Relaxed surfaces of SnTa8 (C2/m)

Miller indices refer to the conventional cell with roughly a = 10.0 Å, b = 4.7 Å, c = 8.6 Å, beta = 125.3°. A slab's termination, or an adsorbate's site, needn't be the most stable one. Unless it was free, the lattice is the bulk crystal's, which may come from another functional.

A (010) slab (4 Sn and 32 Ta atoms), relaxed in RPBE:
36
Lattice="8.6883 0 0 2.9128 8.2576 0 0 0 22.0329" pbc="T T F"
Sn 0 0 6.957
Ta 4.713 2.657 7.538
Ta 1.866 2.767 7.515
Ta 9.735 5.491 7.515
Ta 6.888 5.6 7.538
Ta 5.777 0.009 7.637
Ta 7.586 2.748 7.616
Ta 4.015 5.509 7.616
Ta 5.825 8.249 7.637
Ta 0.953 1.414 9.735
Ta 10.648 6.844 9.735
Ta 2.888 4.098 9.794
Ta 8.713 4.159 9.794
Ta 6.745 1.332 9.857
Ta 3.861 1.364 9.867
Sn 5.801 4.129 9.879
Ta 4.856 6.926 9.857
Ta 7.74 6.894 9.867
Sn 0 0 12.154
Ta 2.912 0.031 12.239
Ta 1.94 2.765 12.165
Ta 7.744 2.797 12.176
Ta 3.857 5.461 12.176
Ta 9.661 5.493 12.165
Ta 8.689 8.227 12.239
Ta 4.847 2.715 12.298
Ta 6.754 5.542 12.298
Ta 6.903 1.38 14.417
Ta 2.889 4.138 14.396
Ta 8.712 4.12 14.396
Ta 4.698 6.877 14.417
Ta 3.935 1.362 14.518
Ta 1.088 1.472 14.495
Ta 10.513 6.786 14.495
Ta 7.666 6.896 14.518
Sn 5.801 4.129 15.076

A (010) slab with H added as an adsorbate (1 H, 4 Sn and 32 Ta atoms), relaxed in RPBE with the first 18 atoms held:
37
Lattice="8.6883 0 0 2.9128 8.2576 0 0 0 22.0329" pbc="T T F"
Sn 0 0 5.707
Ta 4.713 2.657 6.288
Ta 1.866 2.767 6.265
Ta 9.735 5.491 6.265
Ta 6.888 5.6 6.288
Ta 5.777 0.009 6.387
Ta 7.586 2.748 6.366
Ta 4.015 5.509 6.366
Ta 5.825 8.249 6.387
Ta 0.953 1.414 8.485
Ta 2.888 4.098 8.544
Ta 8.713 4.159 8.544
Ta 10.648 6.844 8.485
Ta 6.745 1.332 8.607
Ta 3.861 1.364 8.617
Sn 5.801 4.129 8.629
Ta 4.856 6.926 8.607
Ta 7.74 6.894 8.617
Sn 0.012 0.008 10.902
Ta 1.936 2.752 10.919
Ta 7.741 2.799 10.935
Ta 3.861 5.465 10.923
Ta 9.665 5.484 10.938
Ta 2.919 0.03 10.984
Ta 4.839 2.715 11.047
Ta 6.759 5.547 11.038
Ta 8.699 8.229 10.995
Ta 2.952 4.111 13.117
Ta 6.926 1.374 13.174
Ta 8.764 4.081 13.192
Ta 10.526 6.799 13.249
Ta 4.723 6.882 13.171
Ta 3.933 1.342 13.267
Ta 1.083 1.453 13.262
Ta 7.684 6.871 13.256
Sn 5.85 4.134 13.79
H 9.096 5.834 14.327

A (010) slab with H added as an adsorbate (1 H, 4 Sn and 32 Ta atoms), relaxed in RPBE with the first 18 atoms held:
37
Lattice="8.6883 0 0 2.9128 8.2576 0 0 0 22.0329" pbc="T T F"
Sn 0 0 5.707
Ta 4.713 2.657 6.288
Ta 1.866 2.767 6.265
Ta 9.735 5.491 6.265
Ta 6.888 5.6 6.288
Ta 5.777 0.009 6.387
Ta 7.586 2.748 6.366
Ta 4.015 5.509 6.366
Ta 5.825 8.249 6.387
Ta 0.953 1.414 8.485
Ta 2.888 4.098 8.544
Ta 8.713 4.159 8.544
Ta 10.648 6.844 8.485
Ta 6.745 1.332 8.607
Ta 3.861 1.364 8.617
Sn 5.801 4.129 8.629
Ta 4.856 6.926 8.607
Ta 7.74 6.894 8.617
Sn 8.682 0.002 10.904
Ta 1.92 2.766 10.922
Ta 7.732 2.808 10.935
Ta 3.881 5.459 10.949
Ta 9.686 5.503 10.926
Ta 2.905 0.02 10.976
Ta 4.823 2.709 11.045
Ta 6.784 5.552 11.026
Ta 8.68 8.224 10.98
Ta 6.797 1.408 13.142
Ta 3.872 1.335 13.249
Ta 2.867 4.138 13.153
Ta 8.72 4.143 13.155
Ta 4.745 6.906 13.204
Ta 1.03 1.469 13.28
Ta 10.57 6.819 13.288
Ta 7.71 6.903 13.265
Sn 5.793 4.181 13.757
H 3.378 7.933 14.217

A (010) slab with H added as an adsorbate (1 H, 4 Sn and 32 Ta atoms), relaxed in RPBE with the first 18 atoms held:
37
Lattice="8.6883 0 0 2.9128 8.2576 0 0 0 22.0329" pbc="T T F"
Sn 0 0 5.707
Ta 4.713 2.657 6.288
Ta 1.866 2.767 6.265
Ta 9.735 5.491 6.265
Ta 6.888 5.6 6.288
Ta 5.777 0.009 6.387
Ta 7.586 2.748 6.366
Ta 4.015 5.509 6.366
Ta 5.825 8.249 6.387
Ta 0.953 1.414 8.485
Ta 2.888 4.098 8.544
Ta 8.713 4.159 8.544
Ta 10.648 6.844 8.485
Ta 6.745 1.332 8.607
Ta 3.861 1.364 8.617
Sn 5.801 4.129 8.629
Ta 4.856 6.926 8.607
Ta 7.74 6.894 8.617
Sn 0.014 0.005 10.9
Ta 1.926 2.758 10.926
Ta 7.737 2.793 10.929
Ta 3.866 5.459 10.922
Ta 9.669 5.49 10.929
Ta 2.922 0.031 10.979
Ta 4.834 2.709 11.045
Ta 6.78 5.544 11.041
Ta 8.699 8.219 10.983
Ta 2.894 4.144 13.143
Ta 8.712 4.083 13.145
Ta 6.855 1.336 13.215
Ta 10.592 6.796 13.245
Ta 4.732 6.881 13.166
Ta 3.89 1.38 13.259
Ta 1.042 1.451 13.278
Ta 7.738 6.905 13.302
Sn 5.816 4.135 13.792
H 5.337 0.443 14.299

A (010) slab with OH added as an adsorbate (1 H, 1 O, 4 Sn and 32 Ta atoms), relaxed in RPBE with the first 18 atoms held:
38
Lattice="8.6883 0 0 2.9128 8.2576 0 0 0 22.0329" pbc="T T F"
Sn 0 0 5.707
Ta 4.713 2.657 6.288
Ta 1.866 2.767 6.265
Ta 9.735 5.491 6.265
Ta 6.888 5.6 6.288
Ta 5.777 0.009 6.387
Ta 7.586 2.748 6.366
Ta 4.015 5.509 6.366
Ta 5.825 8.249 6.387
Ta 0.953 1.414 8.485
Ta 2.888 4.098 8.544
Ta 8.713 4.159 8.544
Ta 10.648 6.844 8.485
Ta 6.745 1.332 8.607
Ta 3.861 1.364 8.617
Sn 5.801 4.129 8.629
Ta 4.856 6.926 8.607
Ta 7.74 6.894 8.617
Ta 1.926 2.751 10.909
Ta 7.736 2.797 10.937
Ta 3.859 5.467 10.914
Sn 11.596 8.255 10.909
Ta 2.913 0.03 10.993
Ta 4.824 2.721 11.028
Ta 9.662 5.493 10.972
Ta 8.687 8.248 10.971
Ta 6.751 5.541 11.059
Ta 2.949 4.104 13.082
Ta 6.915 1.351 13.16
Ta 8.755 4.046 13.21
Ta 4.745 6.859 13.185
Ta 7.652 6.983 13.24
Ta 1.075 1.441 13.259
Ta 3.926 1.375 13.266
Ta 10.569 6.795 13.294
Sn 5.818 4.065 13.766
O 9.035 5.881 14.607
H 9.049 5.861 15.578

A (010) slab with OH added as an adsorbate (1 H, 1 O, 4 Sn and 32 Ta atoms), relaxed in RPBE with the first 18 atoms held:
38
Lattice="8.6883 0 0 2.9128 8.2576 0 0 0 22.0329" pbc="T T F"
Sn 0 0 5.707
Ta 4.713 2.657 6.288
Ta 1.866 2.767 6.265
Ta 9.735 5.491 6.265
Ta 6.888 5.6 6.288
Ta 5.777 0.009 6.387
Ta 7.586 2.748 6.366
Ta 4.015 5.509 6.366
Ta 5.825 8.249 6.387
Ta 0.953 1.414 8.485
Ta 2.888 4.098 8.544
Ta 8.713 4.159 8.544
Ta 10.648 6.844 8.485
Ta 6.745 1.332 8.607
Ta 3.861 1.364 8.617
Sn 5.801 4.129 8.629
Ta 4.856 6.926 8.607
Ta 7.74 6.894 8.617
Ta 1.925 2.749 10.913
Ta 7.731 2.784 10.931
Ta 3.869 5.454 10.923
Sn 2.918 8.246 10.884
Ta 2.924 0.041 10.971
Ta 4.829 2.722 11.046
Ta 9.672 5.479 10.972
Ta 8.699 8.236 10.984
Ta 6.776 5.546 11.053
Ta 2.923 4.084 13.142
Ta 4.735 6.896 13.132
Ta 1.04 1.421 13.237
Ta 6.87 1.354 13.205
Ta 8.708 4.008 13.213
Ta 7.676 6.966 13.211
Ta 3.916 1.374 13.278
Ta 10.619 6.819 13.284
Sn 5.805 4.127 13.781
O 10.103 5.167 14.596
H 10.211 5.091 15.559
